Relaxed crystal structures

HfPdGe (P21/m), relaxed in r2SCAN:
{"group": "P2_1/m", "cell": {"a": 6.674, "b": 3.942, "c": 11.473, "beta": 90.07}, "sites": [["Hf", "2e", 0.0304, 0.25, 0.2078], ["Hf", "2e", 0.533, 0.25, 0.122], ["Hf", "2e", 0.6619, 0.25, 0.4209], ["Pd", "2e", 0.0029, 0.25, 0.5911], ["Pd", "2e", 0.142, 0.25, 0.9587], ["Pd", "2e", 0.6275, 0.25, 0.7058], ["Ge", "2e", 0.2511, 0.25, 0.4158], ["Ge", "2e", 0.2615, 0.25, 0.75], ["Ge", "2e", 0.7493, 0.25, 0.9156]]}

HfRhGe (P-62m), relaxed in r2SCAN:
{"group": "P-62m", "cell": {"a": 6.569, "c": 3.925}, "sites": [["Hf", "3f", 0.4261, 0, 0], ["Rh", "3g", 0.7522, 0, 0.5], ["Ge", "1a", 0, 0, 0], ["Ge", "2d", "1/3", "2/3", 0.5]]}

HfMoGe (Pnma), relaxed in r2SCAN:
{"group": "Pnma", "cell": {"a": 6.971, "b": 3.535, "c": 8.313}, "sites": [["Hf", "4c", 0.0492, 0.25, 0.1669], ["Mo", "4c", 0.1316, 0.25, 0.5619], ["Ge", "4c", 0.2515, 0.25, 0.8618]]}

HfOsGe (P-62m), relaxed in r2SCAN:
{"group": "P-62m", "cell": {"a": 6.689, "c": 3.784}, "sites": [["Hf", "3f", 0.4163, 0, 0], ["Os", "3g", 0.7535, 0, 0.5], ["Ge", "1a", 0, 0, 0], ["Ge", "2d", "1/3", "2/3", 0.5]]}
